Relaxed point defects in YTaO4 (P2/c)

Each is one defect in a periodic cell, named by the atoms that it adds and removes. Nearby atoms may have rearranged, and its site needn't be the most stable one. Unless it was free, the lattice is the bulk crystal's, which may come from another functional.

Pb in place of one Y atom (O48PbTa12Y11, charge +1), relaxed in r2SCAN:
72
Lattice="5.7118 -5.4594 -5.2723 5.7118 5.4594 -5.2723 3.9223 0 10.5422" pbc="T T T"
O 9.927 -0.498 -8.445
Y 10.966 -1.31 -6.58
Ta 8.431 1.644 -6.618
O 9.618 0.445 -5.818
O 9.374 -2.376 -5.259
O 7.106 2.362 -5.324
O 7.043 -3.16 -5.194
O 6.93 -0.462 -4.77
O 12.059 -0.449 -4.777
Pb 5.562 -4.293 -3.956
Y 5.56 1.282 -3.957
Y 10.688 1.271 -3.973
Ta 8.145 3.755 -3.959
Ta 8.108 -1.635 -3.929
O 9.323 -0.441 -3.162
O 4.192 -0.463 -3.143
O 4.082 -3.159 -2.718
O 6.791 3.069 -2.676
O 9.177 -3.061 -2.581
O 6.82 -2.334 -2.621
O 4.019 2.361 -2.589
O 9.153 2.388 -2.619
O 6.604 -4.961 -2.157
O 11.786 0.446 -2.117
O 6.643 0.454 -2.125
Ta 7.845 -3.754 -1.312
Y 5.285 -1.263 -1.31
Y 10.389 -1.27 -1.321
Ta 2.694 1.645 -1.296
Ta 7.813 1.672 -1.322
O 3.889 0.452 -0.515
O 9.011 0.463 -0.535
O 14.151 0.5 -0.484
O 11.582 2.397 -0.06
O 6.499 -3.066 -0.027
O 3.752 -2.397 -0.001
O 8.855 -2.382 0.025
O 6.47 2.387 -0.047
O 8.843 3.079 0.034
O 1.197 -0.497 0.534
O 11.464 -0.455 0.53
O 6.338 -0.444 0.528
Ta 7.523 -1.66 1.315
Ta 12.612 -1.701 1.317
Y 4.969 1.278 1.331
Y 10.077 1.279 1.301
Ta 7.523 3.804 1.316
O 3.582 -0.456 2.098
O 8.709 -0.444 2.101
O 8.698 5.012 2.136
O 6.189 -2.383 2.603
O 11.293 -2.397 2.627
O 6.201 3.078 2.593
O 11.381 3.082 2.612
O 8.547 -3.065 2.656
O 8.575 2.388 2.674
O 11.156 0.452 3.145
O 6.034 0.462 3.165
Ta 7.202 -3.754 3.941
Y 4.657 -1.269 3.949
Y 9.762 -1.264 3.936
Ta 7.232 1.673 3.95
Y 9.792 4.15 3.938
O 3.259 0.445 4.747
O 8.402 0.456 4.753
O 8.223 -2.327 5.245
O 5.892 2.388 5.247
O 8.253 3.07 5.304
O 5.724 -0.441 5.79
Ta 6.937 -1.636 6.557
Y 4.357 1.272 6.601
O 5.424 0.446 8.45

Pb in place of one Y atom (O96PbTa24Y23, charge -1), relaxed in r2SCAN:
144
Lattice="-6.3083 0 10.5438 -4.5188 10.9189 -5.2707 -4.5188 -10.9189 -5.2707" pbc="T T T"
O -7.964 -2.391 -7.955
O -7.853 3.177 -7.827
O -8.016 0.384 -7.276
Ta -6.928 -3.786 -6.589
Y -9.48 -1.279 -6.57
Ta -6.903 1.684 -6.57
O -5.726 -4.974 -5.798
O -10.86 0.477 -5.783
O -5.689 0.479 -5.78
O -5.749 5.911 -5.796
O -6.001 -7.742 -5.35
O -8.26 -3.068 -5.304
O -8.247 2.379 -5.276
O -5.899 -2.364 -5.235
O -5.879 3.089 -5.214
O -5.89 8.527 -5.221
O -8.435 -0.46 -4.712
O -8.414 5.01 -4.744
Pb -4.668 -9.67 -3.953
Ta -7.238 -7.11 -3.956
Y -4.667 -4.164 -3.953
Y -9.785 1.292 -3.95
Y -4.668 1.296 -3.953
Y -4.668 6.73 -3.953
Y -9.784 -4.177 -3.95
Ta -7.229 -1.66 -3.943
Ta -7.231 3.798 -3.947
O -6.046 -5.879 -3.183
O -11.162 -0.447 -3.153
O -6.057 -0.439 -3.152
O -6.041 5.006 -3.149
O -6.129 10.41 -3.06
O -8.561 -2.385 -2.662
O -3.436 -2.364 -2.671
O -8.56 3.084 -2.659
O -3.457 3.089 -2.693
O -11.305 -3.067 -2.596
O -6.192 -3.06 -2.591
O -11.3 2.411 -2.592
O -6.197 2.393 -2.591
O -6.204 7.806 -2.6
O -6.255 -8.395 -2.516
O -8.704 -5.002 -2.116
O -3.609 -4.974 -2.108
O -8.716 0.463 -2.107
O -3.647 0.479 -2.125
O -8.709 5.906 -2.113
O -3.587 5.911 -2.11
Ta -7.538 -9.234 -1.305
Y -4.976 -6.721 -1.324
Ta -7.525 -3.788 -1.315
Ta -2.407 -3.786 -1.317
Y -10.086 -1.269 -1.316
Y -4.968 -1.26 -1.321
Ta -12.624 1.684 -1.328
Ta -7.524 1.669 -1.312
Ta -2.433 1.684 -1.336
Y -10.082 4.186 -1.307
Y -4.964 4.184 -1.312
Ta -7.526 7.115 -1.314
O -1.321 0.384 -0.63
O -11.453 -5.013 -0.52
O -6.345 -5.003 -0.516
O -11.445 0.464 -0.528
O -6.35 0.455 -0.511
O -6.345 5.909 -0.508
O -8.862 -8.507 -0.04
O -8.853 -3.072 -0.034
O -3.751 -3.082 -0.044
O -11.588 -2.404 0.04
O -6.491 -2.382 0.039
O -8.846 2.391 -0.029
O -3.772 2.374 -0.032
O -6.492 3.085 0.037
O -8.858 7.851 -0.036
O -6.491 8.532 0.042
O -6.486 -7.834 0.072
O -11.547 3.072 0.068
O -14.034 -0.51 0.427
O -9 -5.89 0.507
O -9.004 -0.453 0.516
O -3.914 -0.468 0.529
O -9 5.017 0.519
O -3.911 5.021 0.53
Ta -7.822 -7.097 1.319
Y -10.378 -4.182 1.317
Y -5.266 -4.183 1.322
Ta -12.914 -1.682 1.319
Ta -7.822 -1.66 1.319
Ta -2.73 -1.682 1.319
Y -10.382 1.285 1.311
Y -5.261 1.285 1.327
Ta -12.925 3.809 1.323
Ta -7.822 3.8 1.319
Y -10.379 6.742 1.318
Ta -7.822 9.257 1.319
O -11.749 -5.909 2.112
O -6.644 -5.89 2.132
O -11.73 -0.467 2.109
O -6.641 -0.452 2.122
O -11.733 5.022 2.109
O -6.644 5.017 2.12
O -9.157 -7.834 2.566
O -9.152 -2.382 2.599
O -4.055 -2.404 2.599
O -9.152 3.085 2.602
O -4.096 3.072 2.57
O -9.153 8.532 2.597
O -11.893 -3.082 2.683
O -6.79 -3.071 2.672
O -11.871 2.374 2.67
O -6.798 2.391 2.666
O -9.293 0.455 3.148
O -9.298 5.909 3.147
O -9.302 -10.441 3.15
O -9.298 -5.003 3.154
O -4.199 0.464 3.166
Y -5.561 4.186 3.945
Y -10.683 9.64 3.938
Y -10.667 -6.721 3.962
Ta -8.118 -3.788 3.953
Y -10.676 -1.26 3.959
Y -5.558 -1.269 3.954
Ta -8.12 1.669 3.95
Y -10.68 4.184 3.95
Ta -8.117 7.115 3.953
O -6.927 0.463 4.745
O -6.939 -5.001 4.754
O -9.389 -8.394 5.153
O -9.451 -3.06 5.229
O -9.447 2.393 5.228
O -9.439 7.805 5.239
O -7.083 -2.384 5.3
O -7.084 3.084 5.297
O -9.597 -5.878 5.821
O -9.586 -0.439 5.79
O -4.482 -0.447 5.792
O -9.602 5.006 5.787
Ta -8.415 -1.66 6.582
Y -5.858 1.292 6.588
Ta -8.413 3.798 6.585
O -7.21 -0.459 7.35
O -7.383 -3.068 7.943
O -7.397 2.38 7.915

Pb in place of one Y atom (O96PbTa24Y23, atomic moments summing to 0.9 μB), relaxed in r2SCAN:
144
Lattice="-6.3083 0 10.5438 -4.5188 10.9189 -5.2707 -4.5188 -10.9189 -5.2707" pbc="T T T"
O -7.962 -2.389 -7.945
O -7.888 3.15 -7.859
O -8.08 0.437 -7.354
Ta -6.931 -3.792 -6.588
Y -9.487 -1.295 -6.571
Ta -6.906 1.693 -6.576
O -5.735 -4.986 -5.793
O -10.855 0.459 -5.797
O -5.73 0.463 -5.791
O -5.745 5.909 -5.793
O -5.968 -7.766 -5.321
O -8.262 -3.073 -5.306
O -8.253 2.384 -5.289
O -5.897 -2.375 -5.236
O -5.887 3.076 -5.226
O -5.893 8.529 -5.231
O -8.414 -0.455 -4.746
O -8.411 5.008 -4.747
Pb -4.668 -9.715 -3.952
Ta -7.233 -7.105 -3.966
Y -4.667 -4.173 -3.953
Ta -7.226 -1.663 -3.951
Y -9.783 1.277 -3.954
Y -4.668 1.28 -3.953
Y -4.668 6.729 -3.953
Y -9.788 -4.18 -3.949
Ta -7.231 3.793 -3.947
O -6.045 -5.9 -3.163
O -11.159 -0.453 -3.156
O -6.045 -0.449 -3.155
O -6.044 5.004 -3.154
O -6.07 10.425 -3.118
O -8.559 -2.384 -2.67
O -3.438 -2.375 -2.669
O -8.561 3.075 -2.666
O -3.449 3.076 -2.681
O -6.207 -8.497 -2.597
O -11.307 -3.072 -2.594
O -6.191 -3.067 -2.597
O -11.307 2.383 -2.597
O -6.195 2.385 -2.596
O -6.2 7.823 -2.598
O -8.706 -5.005 -2.115
O -3.6 -4.987 -2.112
O -8.709 0.454 -2.115
O -3.605 0.463 -2.115
O -8.711 5.903 -2.113
O -3.591 5.909 -2.113
Ta -7.529 -9.252 -1.316
Y -4.967 -6.726 -1.317
Ta -7.523 -3.791 -1.318
Ta -2.404 -3.792 -1.317
Y -10.081 -1.276 -1.318
Y -4.969 -1.273 -1.317
Ta -12.634 1.667 -1.318
Ta -7.526 1.665 -1.315
Ta -2.429 1.694 -1.33
Y -10.085 4.18 -1.312
Y -4.973 4.183 -1.317
Ta -7.528 7.113 -1.316
O -1.257 0.438 -0.551
O -11.451 -5.015 -0.52
O -6.344 -5.004 -0.517
O -11.454 0.453 -0.522
O -6.345 0.452 -0.517
O -6.346 5.906 -0.513
O -8.856 -8.536 -0.037
O -6.489 -7.846 0.041
O -8.853 -3.075 -0.036
O -3.743 -3.079 -0.035
O -11.593 -2.399 0.041
O -6.489 -2.386 0.04
O -8.857 2.385 -0.035
O -3.767 2.381 -0.038
O -11.6 3.072 0.044
O -6.494 3.073 0.038
O -8.856 7.846 -0.038
O -6.491 8.529 0.04
O -9.003 -5.915 0.518
O -14.093 -0.493 0.486
O -9.005 -0.456 0.519
O -3.895 -0.461 0.527
O -9.005 5.007 0.52
O -3.907 5.021 0.52
Ta -7.822 -7.126 1.318
Y -10.373 -4.188 1.317
Y -5.27 -4.188 1.322
Ta -12.917 -1.688 1.324
Ta -7.822 -1.666 1.319
Ta -2.727 -1.689 1.314
Y -10.377 1.275 1.317
Y -5.267 1.275 1.321
Ta -12.93 3.813 1.333
Ta -7.822 3.795 1.319
Y -10.374 6.739 1.317
Ta -7.822 9.252 1.319
O -11.752 -5.911 2.114
O -6.641 -5.915 2.12
O -11.748 -0.46 2.112
O -6.639 -0.456 2.119
O -11.737 5.021 2.118
O -6.64 5.008 2.118
O -9.155 -7.846 2.595
O -9.155 -2.385 2.599
O -4.05 -2.4 2.597
O -9.149 3.073 2.599
O -4.043 3.073 2.593
O -9.152 8.529 2.598
O -11.901 -3.079 2.673
O -6.79 -3.076 2.675
O -11.877 2.381 2.676
O -6.787 2.384 2.672
O -9.307 -10.461 3.164
O -9.3 -5.004 3.155
O -9.299 0.451 3.154
O -4.19 0.453 3.159
O -9.297 5.906 3.152
Y -5.559 4.18 3.949
Y -10.676 9.625 3.939
Y -10.676 -6.726 3.954
Ta -8.121 -3.792 3.956
Y -10.675 -1.273 3.955
Y -5.563 -1.276 3.956
Ta -8.118 1.665 3.952
Y -10.671 4.183 3.954
Ta -8.116 7.114 3.954
O -6.937 -5.004 4.753
O -6.934 0.454 4.752
O -9.438 -8.496 5.232
O -9.453 -3.067 5.235
O -9.448 2.385 5.233
O -9.444 7.824 5.236
O -7.085 -2.385 5.309
O -7.083 3.075 5.303
O -9.598 -5.9 5.8
O -4.485 -0.453 5.794
O -9.598 -0.449 5.792
O -9.599 5.004 5.791
Ta -8.418 -1.663 6.589
Y -5.861 1.277 6.59
Ta -8.412 3.793 6.584
O -7.229 -0.455 7.384
O -7.381 -3.073 7.945
O -7.391 2.383 7.926

Zr in place of one Ta atom (O96Ta23Y24Zr, charge -1), relaxed in r2SCAN:
144
Lattice="-6.3083 0 10.5438 -4.5188 10.9189 -5.2707 -4.5188 -10.9189 -5.2707" pbc="T T T"
O -7.968 -2.386 -7.951
O -8.008 3.01 -7.9
O -8.1 0.421 -7.377
Ta -6.942 -3.787 -6.594
Y -9.484 -1.276 -6.589
Ta -6.934 1.674 -6.593
O -5.789 -5.012 -5.8
O -10.862 0.449 -5.792
O -5.749 0.447 -5.779
O -5.749 5.919 -5.759
O -8.268 -3.073 -5.307
O -8.257 2.375 -5.278
O -5.911 -7.844 -5.237
O -5.902 -2.384 -5.239
O -5.897 3.076 -5.216
O -5.889 8.538 -5.232
O -8.417 -0.463 -4.741
O -8.412 4.999 -4.748
Ta -7.233 -7.13 -3.953
Y -9.783 -4.185 -3.952
Y -4.667 -4.203 -3.978
Ta -7.225 -1.668 -3.951
Y -9.783 1.272 -3.952
Y -4.671 1.277 -3.957
Y -4.668 6.737 -3.95
Y -4.642 -9.627 -3.942
Ta -7.229 3.79 -3.942
O -11.15 -0.463 -3.163
O -6.042 10.462 -3.155
O -6.058 -5.92 -3.147
O -6.043 -0.458 -3.148
O -6.047 5.006 -3.144
O -8.558 -2.388 -2.671
O -3.442 -2.393 -2.678
O -8.557 3.067 -2.658
O -3.445 3.077 -2.671
O -6.21 -8.546 -2.608
O -11.298 -3.073 -2.597
O -6.195 -3.076 -2.595
O -11.31 2.376 -2.626
O -6.188 2.381 -2.59
O -6.193 7.844 -2.596
O -8.707 -5.007 -2.116
O -3.572 -5.027 -2.125
O -8.705 0.449 -2.112
O -3.594 0.45 -2.113
O -8.709 5.912 -2.115
O -3.608 5.915 -2.114
Ta -7.529 -9.26 -1.321
Y -4.957 -6.758 -1.324
Ta -7.521 -3.797 -1.317
Ta -2.399 -3.805 -1.324
Y -10.082 -1.276 -1.316
Y -4.961 -1.286 -1.319
Ta -12.633 1.674 -1.311
Ta -7.519 1.658 -1.312
Ta -2.407 1.662 -1.317
Y -10.092 4.162 -1.309
Y -4.967 4.178 -1.317
Ta -7.527 7.121 -1.316
O -11.44 -5.003 -0.519
O -6.339 -5.007 -0.519
O -11.467 0.421 -0.527
O -6.337 0.443 -0.517
O -1.227 0.454 -0.517
O -6.341 5.912 -0.518
O -8.859 -8.538 -0.044
O -6.491 -7.851 0.024
O -8.854 -3.075 -0.037
O -3.735 -3.085 -0.044
O -11.598 -2.386 0.046
O -6.488 -2.39 0.042
O -8.837 2.373 -0.026
O -3.749 2.377 -0.039
O -11.559 3.011 -0.003
O -6.48 3.067 0.04
O -8.852 7.843 -0.038
O -6.49 8.531 0.038
O -9.001 -5.913 0.511
O -14.12 -0.454 0.523
O -9.005 -0.457 0.522
O -3.891 -0.463 0.521
O -8.99 4.999 0.513
O -3.902 5.001 0.522
Ta -7.819 -7.129 1.309
Y -10.379 -4.182 1.317
Y -5.264 -4.19 1.319
Ta -12.937 -1.665 1.32
Ta -7.828 -1.669 1.32
Ta -2.701 -1.669 1.317
Y -10.406 1.292 1.309
Y -5.264 1.27 1.319
Ta -7.814 3.789 1.319
Zr -12.937 3.855 1.32
Y -10.38 6.716 1.345
Ta -7.823 9.251 1.317
O -11.757 -5.909 2.11
O -6.637 -5.919 2.114
O -11.754 -0.454 2.116
O -6.638 -0.462 2.117
O -6.628 5.001 2.115
O -11.658 5.083 2.178
O -9.151 -7.843 2.583
O -9.158 -2.381 2.599
O -4.041 -2.39 2.596
O -9.137 3.075 2.603
O -4.05 3.067 2.597
O -9.146 8.534 2.606
O -11.907 -3.072 2.675
O -6.794 -3.085 2.682
O -11.871 2.382 2.728
O -6.78 2.377 2.676
O -9.299 -10.472 3.146
O -9.298 -5 3.126
O -4.192 0.442 3.154
O -9.302 0.454 3.154
O -9.259 5.907 3.167
Y -10.681 4.189 3.945
Y -10.675 -6.729 3.965
Ta -8.13 -3.805 3.961
Y -10.681 -1.263 3.958
Y -5.568 -1.286 3.957
Ta -8.122 1.662 3.954
Y -5.563 4.178 3.954
Ta -8.106 7.132 3.961
Y -10.675 9.655 3.952
O -6.955 -5.026 4.762
O -6.935 0.45 4.75
O -9.485 -8.538 5.183
O -9.458 -3.048 5.222
O -9.445 2.376 5.242
O -9.448 7.847 5.236
O -7.087 -2.393 5.315
O -7.084 3.077 5.308
O -9.697 -5.836 5.731
O -4.486 -0.458 5.786
O -9.6 -0.447 5.798
O -9.599 5.01 5.801
Ta -8.418 -1.665 6.59
Y -5.858 1.277 6.594
Ta -8.418 3.793 6.59
O -7.237 -0.447 7.383
O -7.392 2.376 7.938
O -7.379 -3.048 7.959

Zr in place of one Ta atom (O96Ta23Y24Zr, charge +1), relaxed in r2SCAN:
144
Lattice="-6.3083 0 10.5438 -4.5188 10.9189 -5.2707 -4.5188 -10.9189 -5.2707" pbc="T T T"
O -7.983 -2.374 -7.968
O -8.168 2.937 -7.844
O -8.098 0.384 -7.371
Ta -6.963 -3.756 -6.601
Y -9.489 -1.262 -6.569
Ta -6.97 1.626 -6.513
O -5.681 5.871 -5.889
O -5.812 -4.995 -5.811
O -10.876 0.466 -5.751
O -5.772 0.422 -5.724
O -8.28 -3.035 -5.311
O -5.901 8.482 -5.261
O -5.847 -7.86 -5.204
O -5.907 -2.379 -5.219
O -8.275 2.382 -5.228
O -5.895 3.056 -5.154
O -8.377 5.033 -4.791
O -8.434 -0.421 -4.714
Y -4.708 -4.168 -4.002
Y -4.66 6.734 -3.97
Y -4.681 -9.671 -3.905
Ta -7.213 -7.126 -3.936
Y -9.775 -4.159 -3.934
Ta -7.236 -1.635 -3.941
Y -9.809 1.313 -3.898
Y -4.683 1.287 -3.916
Ta -7.231 3.811 -3.923
O -6.038 5.034 -3.158
O -6.047 10.453 -3.162
O -6.015 -5.924 -3.131
O -11.227 -0.365 -3.071
O -6.054 -0.437 -3.122
O -3.448 -2.463 -2.681
O -8.566 -2.347 -2.654
O -6.245 -8.561 -2.577
O -6.201 -3.061 -2.592
O -11.311 -3.027 -2.601
O -8.57 3.111 -2.64
O -3.442 3.08 -2.649
O -6.185 7.853 -2.604
O -6.203 2.415 -2.548
O -11.329 2.502 -2.438
O -3.311 -5.225 -2.316
O -8.702 -4.976 -2.101
O -3.584 0.448 -2.094
O -8.724 0.491 -2.086
O -8.679 5.934 -2.138
O -3.612 5.934 -2.122
Ta -2.397 -3.841 -1.355
Ta -12.737 1.618 -1.373
Ta -7.558 -9.26 -1.289
Y -5.025 -6.765 -1.253
Ta -7.532 -3.758 -1.306
Y -4.974 -1.281 -1.319
Y -10.077 -1.213 -1.278
Ta -7.539 1.699 -1.276
Ta -2.401 1.661 -1.299
Y -4.958 4.206 -1.305
Y -10.029 4.286 -1.3
Ta -7.495 7.141 -1.322
O -11.454 -4.962 -0.517
O -6.335 -4.976 -0.524
O -1.213 0.443 -0.51
O -6.355 0.474 -0.501
O -6.306 5.949 -0.52
O -11.44 0.677 -0.427
O -3.746 -3.122 -0.101
O -8.843 7.907 -0.079
O -8.873 -8.508 -0.017
O -8.871 -3.02 -0.037
O -6.493 -2.356 0.042
O -11.622 -2.31 0.032
O -8.88 2.444 -0.009
O -3.717 2.39 -0.017
O -6.51 -7.845 0.108
O -6.484 3.096 0.067
O -6.489 8.566 0.056
O -8.999 -5.88 0.524
O -3.889 -0.47 0.513
O -14.1 -0.406 0.484
O -3.877 5.01 0.541
O -8.876 5.107 0.488
O -9.022 -0.396 0.559
O -11.276 3.678 0.72
Y -5.268 -4.156 1.312
Y -10.387 -4.132 1.311
Ta -2.701 -1.678 1.297
Ta -12.943 -1.622 1.331
Ta -7.828 -1.623 1.322
Y -5.261 1.293 1.324
Ta -7.802 3.829 1.334
Y -10.285 6.817 1.256
Ta -7.812 9.303 1.322
Ta -7.844 -7.085 1.354
Y -10.39 1.357 1.449
Zr -13.249 3.963 1.518
O -11.31 4.73 1.774
O -11.762 -5.886 2.098
O -6.627 -5.879 2.111
O -11.765 -0.414 2.14
O -6.647 -0.416 2.126
O -6.619 5.034 2.138
O -9.199 -7.873 2.588
O -9.16 -2.35 2.597
O -4.035 -2.384 2.562
O -9.125 3.09 2.63
O -4.046 3.099 2.618
O -9.163 8.553 2.567
O -11.915 -3.04 2.675
O -6.794 -3.035 2.659
O -6.769 2.404 2.694
O -11.974 2.426 2.842
O -9.348 -10.52 3.118
O -9.276 -4.99 3.094
O -9.31 0.476 3.204
O -4.195 0.453 3.153
O -9.31 5.939 3.158
Y -10.712 -6.681 3.915
Ta -8.134 -3.761 3.93
Y -5.56 -1.268 3.938
Ta -8.123 7.151 3.945
Y -10.689 -1.26 3.977
Ta -8.096 1.685 3.967
Y -10.629 4.112 4.021
Y -5.554 4.206 3.964
Y -10.696 9.612 3.963
O -6.893 -4.921 4.712
O -6.937 0.451 4.757
O -9.471 -3.035 5.204
O -9.453 7.871 5.226
O -9.224 -8.434 5.289
O -7.095 -2.35 5.297
O -9.453 2.398 5.25
O -7.09 3.078 5.322
O -9.724 -5.775 5.645
O -9.616 -0.445 5.828
O -4.485 -0.422 5.782
O -9.594 5.012 5.808
Ta -8.437 -1.679 6.58
Y -5.898 1.276 6.562
Ta -8.422 3.794 6.611
O -7.252 -0.486 7.406
O -7.384 -3.154 7.901
O -7.391 2.388 7.953

Zr in place of one Ta atom (O96Ta23Y24Zr, atomic moments summing to 0.8 μB), relaxed in r2SCAN:
144
Lattice="-6.3083 0 10.5438 -4.5188 10.9189 -5.2707 -4.5188 -10.9189 -5.2707" pbc="T T T"
O -7.968 -2.391 -7.952
O -8.01 3.004 -7.924
O -8.099 0.419 -7.379
Ta -6.943 -3.79 -6.594
Y -9.485 -1.28 -6.589
Ta -6.933 1.667 -6.59
O -5.784 -5.013 -5.801
O -10.86 0.447 -5.794
O -5.75 0.444 -5.781
O -5.743 5.902 -5.784
O -8.268 -3.074 -5.306
O -8.257 2.377 -5.288
O -5.907 -7.849 -5.239
O -5.902 -2.388 -5.233
O -5.895 3.069 -5.213
O -5.89 8.524 -5.238
O -8.406 5.002 -4.761
O -8.417 -0.46 -4.742
Ta -7.231 -7.132 -3.955
Y -9.783 -4.189 -3.952
Y -4.694 -4.174 -3.975
Y -9.783 1.271 -3.952
Y -4.673 1.271 -3.952
Y -4.663 6.735 -3.953
Y -4.647 -9.638 -3.946
Ta -7.231 -1.667 -3.949
Ta -7.229 3.789 -3.946
O -6.044 -5.921 -3.156
O -11.149 -0.46 -3.162
O -6.048 5.007 -3.154
O -6.043 10.457 -3.16
O -6.045 -0.459 -3.149
O -8.558 -2.393 -2.668
O -3.441 -2.406 -2.68
O -8.559 3.067 -2.664
O -3.445 3.068 -2.671
O -6.204 -8.544 -2.606
O -11.298 -3.074 -2.599
O -6.196 -3.075 -2.59
O -11.309 2.378 -2.616
O -6.192 2.382 -2.59
O -6.192 7.839 -2.601
O -3.541 -5.055 -2.164
O -8.702 -5.014 -2.115
O -8.705 0.447 -2.111
O -3.593 0.44 -2.114
O -8.713 5.904 -2.111
O -3.607 5.913 -2.116
Ta -7.528 -9.263 -1.322
Y -4.962 -6.763 -1.324
Ta -7.523 -3.802 -1.312
Ta -2.397 -3.809 -1.332
Y -10.081 -1.279 -1.315
Y -4.967 -1.289 -1.319
Ta -12.632 1.668 -1.314
Ta -7.52 1.656 -1.312
Ta -2.411 1.654 -1.317
Y -10.086 4.157 -1.309
Y -4.968 4.176 -1.318
Ta -7.524 7.117 -1.322
O -11.44 -5.006 -0.517
O -6.333 -5.014 -0.523
O -11.466 0.42 -0.525
O -6.34 0.439 -0.516
O -1.226 0.447 -0.519
O -6.345 5.905 -0.519
O -3.733 -3.099 -0.061
O -8.856 -8.537 -0.044
O -6.489 -7.852 0.03
O -8.855 -3.08 -0.033
O -11.598 -2.391 0.048
O -8.844 2.375 -0.028
O -3.746 2.374 -0.037
O -11.559 3.007 0.02
O -6.484 3.064 0.041
O -8.851 7.844 -0.045
O -6.489 8.526 0.034
O -6.486 -2.399 0.051
O -8.999 -5.912 0.519
O -14.115 -0.45 0.521
O -9.004 -0.462 0.526
O -3.891 -0.471 0.517
O -9.003 4.999 0.523
O -3.898 4.997 0.521
Ta -7.818 -7.13 1.312
Y -10.383 -4.184 1.319
Y -5.264 -4.196 1.319
Ta -12.937 -1.666 1.32
Ta -7.828 -1.675 1.323
Ta -2.7 -1.676 1.314
Y -10.401 1.282 1.313
Y -5.264 1.264 1.318
Zr -12.94 3.834 1.32
Ta -7.816 3.787 1.321
Y -10.352 6.746 1.341
Ta -7.815 9.252 1.315
O -11.757 -5.917 2.108
O -6.641 -5.917 2.127
O -11.758 -0.45 2.119
O -6.637 -0.47 2.12
O -6.631 4.998 2.116
O -11.674 5.103 2.189
O -9.151 -7.85 2.58
O -9.156 -2.395 2.604
O -4.042 -2.4 2.586
O -9.141 3.07 2.605
O -4.045 3.063 2.595
O -9.145 8.531 2.599
O -11.907 -3.072 2.675
O -6.795 -3.098 2.697
O -11.878 2.401 2.731
O -6.783 2.374 2.673
O -9.297 -10.474 3.149
O -9.303 -5.017 3.15
O -9.303 0.448 3.156
O -4.188 0.439 3.153
O -9.264 5.906 3.167
Y -10.696 -6.751 3.941
Ta -8.131 -3.809 3.969
Y -10.685 -1.269 3.955
Y -5.562 -1.288 3.956
Ta -8.117 1.654 3.954
Y -10.659 4.168 3.969
Y -5.561 4.176 3.955
Ta -8.104 7.129 3.96
Y -10.67 9.651 3.955
O -6.983 -5.051 4.799
O -6.934 0.441 4.751
O -9.478 -8.518 5.18
O -9.462 -3.058 5.224
O -9.447 2.373 5.24
O -9.448 7.847 5.235
O -7.087 -2.404 5.316
O -7.083 3.068 5.307
O -9.682 -5.817 5.721
O -9.601 -0.456 5.796
O -4.483 -0.459 5.786
O -9.598 5.002 5.802
Ta -8.418 -1.669 6.59
Y -5.855 1.271 6.589
Ta -8.418 3.782 6.59
O -7.235 -0.456 7.384
O -7.39 2.373 7.94
O -7.374 -3.058 7.957
